Relaxed point defects in TiTaB2 (Cmcm)

Each is one defect in a periodic cell, named by the atoms that it adds and removes. Nearby atoms may have rearranged, and its site needn't be the most stable one. Unless it was free, the lattice is the bulk crystal's, which may come from another functional.

Cu in place of one Ti atom (B40CuTa20Ti19), relaxed in r2SCAN:
80
Lattice="0 0 -10.0379 0 10.4595 0 8.2572 -5.2297 5.0189" pbc="T T T"
B 0.003 0.883 -9.687
Ti 1.652 -0.553 -8.782
Ta 1.669 2.343 -8.782
Cu 0.003 4.612 -8.782
Ta 0.003 7.547 -8.782
B 0.003 0.883 -7.877
B 3.309 0.874 -7.869
B 1.666 6.128 -7.864
B 3.308 -0.867 -7.187
B 1.674 4.365 -7.192
B 0.003 9.587 -7.184
Ta 4.958 -2.335 -6.257
Ti 1.651 0.559 -6.274
Ti 4.967 0.562 -6.264
Ta 0.003 2.887 -6.3
Ta 3.305 2.895 -6.288
Ti 0.003 5.774 -6.311
Ti 3.296 5.792 -6.281
Ta 1.655 8.12 -6.27
B 3.301 -0.866 -5.365
B 6.59 -0.865 -5.353
B 1.648 4.361 -5.372
B 4.956 4.363 -5.358
B 0.003 9.599 -5.362
B 0.003 0.874 -4.681
B 3.297 0.873 -4.676
B 6.597 0.898 -4.681
B 1.636 6.092 -4.679
B 4.954 6.104 -4.676
Ta 6.594 -2.886 -3.763
Ti 1.647 -0.554 -3.763
Ti 4.907 -0.563 -3.763
Ta 1.649 2.345 -3.763
Ta 4.959 2.334 -3.763
Ti 0.003 4.664 -3.763
Ti 3.294 4.669 -3.763
Ti 6.611 4.677 -3.763
Ta 0.003 7.578 -3.763
Ta 3.299 7.568 -3.763
B 4.954 6.104 -2.85
B 0.003 0.874 -2.845
B 3.297 0.873 -2.85
B 6.597 0.898 -2.845
B 1.636 6.092 -2.848
B 3.301 -0.866 -2.161
B 6.59 -0.865 -2.173
B 1.648 4.36 -2.155
B 4.956 4.363 -2.168
B 0.003 9.599 -2.164
Ta 4.958 -2.335 -1.269
Ti 1.651 0.559 -1.252
Ti 4.967 0.562 -1.262
Ta 6.609 2.89 -1.251
Ti 6.612 5.789 -1.255
Ta 1.655 8.12 -1.256
Ta 0.003 2.887 -1.226
Ta 3.305 2.895 -1.238
Ti 0.003 5.774 -1.215
Ti 3.296 5.792 -1.245
B 6.616 -0.869 -0.353
B 3.308 -0.867 -0.339
B 1.674 4.365 -0.334
B 4.962 4.364 -0.346
B 0.003 9.587 -0.342
B 3.309 0.874 0.343
B 6.627 0.862 0.34
B 1.666 6.128 0.338
B 4.966 6.102 0.342
Ta 6.614 -2.884 1.256
Ti 4.969 -0.561 1.256
Ta 4.964 2.338 1.256
Ti 3.356 4.667 1.256
Ti 6.616 4.676 1.256
Ta 3.304 7.564 1.256
B 6.627 0.862 2.171
B 4.966 6.102 2.169
B 6.616 -0.869 2.864
B 4.962 4.364 2.858
Ta 6.609 2.89 3.762
Ti 6.612 5.789 3.767

Cu in place of one Ta atom (B40CuTa19Ti20), relaxed in r2SCAN:
80
Lattice="0 0 -10.0379 0 10.4595 0 8.2572 -5.2297 5.0189" pbc="T T T"
B 0.003 0.865 -9.694
Ti 1.61 -0.61 -8.782
Ta 1.653 2.335 -8.782
Ti 0.003 4.682 -8.782
Cu 0.003 7.41 -8.781
B 0.003 0.865 -7.87
B 3.297 0.856 -7.873
B 1.658 6.086 -7.876
B 3.301 -0.871 -7.192
B 1.654 4.368 -7.18
B 0.003 9.676 -7.119
Ta 4.953 -2.338 -6.275
Ti 1.654 0.571 -6.271
Ti 4.963 0.567 -6.27
Ta 0.003 2.901 -6.272
Ta 3.31 2.891 -6.271
Ti 0.003 5.795 -6.267
Ti 3.301 5.797 -6.275
Ta 1.638 8.137 -6.275
B 3.301 -0.878 -5.365
B 6.609 -0.862 -5.365
B 1.654 4.365 -5.366
B 4.962 4.358 -5.353
B 0.003 9.627 -5.347
B 0.003 0.895 -4.668
B 3.306 0.872 -4.674
B 6.606 0.856 -4.669
B 1.654 6.098 -4.67
B 4.966 6.086 -4.672
Ta 6.61 -2.895 -3.763
Ti 1.653 -0.557 -3.763
Ti 4.968 -0.559 -3.763
Ta 1.657 2.347 -3.763
Ta 4.946 2.342 -3.763
Ti 6.654 4.62 -3.763
Ti 0.003 4.673 -3.763
Ti 3.304 4.668 -3.763
Ta 0.003 7.569 -3.763
Ta 3.31 7.568 -3.763
B 0.003 0.895 -2.858
B 3.306 0.872 -2.852
B 6.606 0.856 -2.857
B 1.654 6.098 -2.857
B 4.966 6.086 -2.854
B 3.301 -0.878 -2.161
B 6.609 -0.862 -2.161
B 1.654 4.365 -2.161
B 4.962 4.358 -2.173
B 0.003 9.627 -2.179
Ta 4.953 -2.338 -1.252
Ti 1.654 0.571 -1.255
Ti 4.963 0.567 -1.256
Ta 0.003 2.9 -1.255
Ta 3.31 2.891 -1.256
Ta 6.625 2.907 -1.257
Ti 0.003 5.795 -1.259
Ti 3.301 5.797 -1.251
Ti 6.61 5.801 -1.252
Ta 1.638 8.137 -1.251
B 0.003 9.676 -0.407
B 3.301 -0.871 -0.334
B 6.609 -0.865 -0.347
B 1.654 4.368 -0.346
B 4.963 4.352 -0.346
B 3.297 0.856 0.347
B 6.61 0.869 0.349
B 1.658 6.086 0.35
B 4.957 6.102 0.345
Ta 6.606 -2.883 1.256
Ti 4.959 -0.561 1.256
Ta 4.954 2.338 1.256
Ti 3.296 4.671 1.256
Ti 6.61 4.673 1.256
Ta 3.317 7.572 1.256
B 6.61 0.869 2.162
B 4.957 6.102 2.166
B 6.609 -0.865 2.858
B 4.963 4.351 2.858
Ta 6.625 2.907 3.768
Ti 6.61 5.801 3.764

Cu in place of one B atom (B39CuTa20Ti20), relaxed in r2SCAN:
80
Lattice="0 0 -10.0379 0 10.4595 0 8.2572 -5.2297 5.0189" pbc="T T T"
Cu 0 0.937 -9.769
Ti 1.674 -0.584 -8.773
Ti 0 4.674 -8.781
Ta 0 7.561 -8.78
Ta 1.71 2.387 -8.729
B 3.305 0.867 -7.868
B 1.654 6.102 -7.866
B 0 0.899 -7.758
B 3.305 -0.866 -7.181
B 1.647 4.368 -7.179
B 0 9.595 -7.174
Ta 4.952 -2.332 -6.271
Ti 1.659 0.56 -6.259
Ti 4.953 0.562 -6.274
Ta 0 2.905 -6.255
Ta 3.301 2.894 -6.267
Ti 0 5.793 -6.27
Ti 3.304 5.791 -6.272
Ta 1.652 8.124 -6.27
B 3.307 -0.87 -5.36
B 6.603 -0.864 -5.365
B 1.655 4.368 -5.355
B 4.952 4.357 -5.363
B 0 9.582 -5.354
B 0 0.864 -4.66
B 3.309 0.865 -4.679
B 6.606 0.874 -4.679
B 1.656 6.096 -4.677
B 4.962 6.098 -4.674
Ti 1.654 -0.569 -3.767
Ti 4.959 -0.558 -3.765
Ta 1.649 2.335 -3.768
Ta 4.957 2.337 -3.766
Ti 6.583 4.645 -3.754
Ti 0 4.675 -3.764
Ti 3.306 4.669 -3.764
Ta 0 7.559 -3.77
Ta 3.303 7.563 -3.77
Ta 6.547 -2.842 -3.71
B 3.315 0.865 -2.863
B 1.654 6.099 -2.858
B 0 0.868 -2.84
B 6.604 0.872 -2.847
B 4.952 6.097 -2.849
B 3.318 -0.884 -2.176
B 6.61 -0.862 -2.16
B 1.665 4.375 -2.174
B 4.953 4.363 -2.162
B 0 9.56 -2.179
Ti 1.711 0.542 -1.301
Ti 4.954 0.561 -1.253
Ta 3.305 2.898 -1.252
Ta 6.606 2.895 -1.251
Ta 0 2.958 -1.331
Ti 0 5.79 -1.261
Ti 3.304 5.792 -1.255
Ta 1.661 8.107 -1.265
Ta 4.956 -2.335 -1.248
Ti 6.599 5.789 -1.24
B 0 9.449 -0.375
B 3.305 -0.873 -0.344
B 6.602 -0.862 -0.336
B 1.654 4.365 -0.346
B 4.95 4.36 -0.341
B 3.295 0.868 0.344
B 6.601 0.866 0.342
B 1.651 6.104 0.34
B 4.948 6.095 0.34
Ta 4.955 2.333 1.249
Ta 6.608 -2.895 1.251
Ti 4.951 -0.56 1.255
Ti 3.298 4.672 1.254
Ti 6.603 4.661 1.252
Ta 3.3 7.566 1.253
B 6.603 0.869 2.161
B 4.942 6.095 2.156
B 6.592 -0.855 2.845
B 4.94 4.345 2.843
Ti 6.546 5.772 3.718
Ta 6.596 2.877 3.754
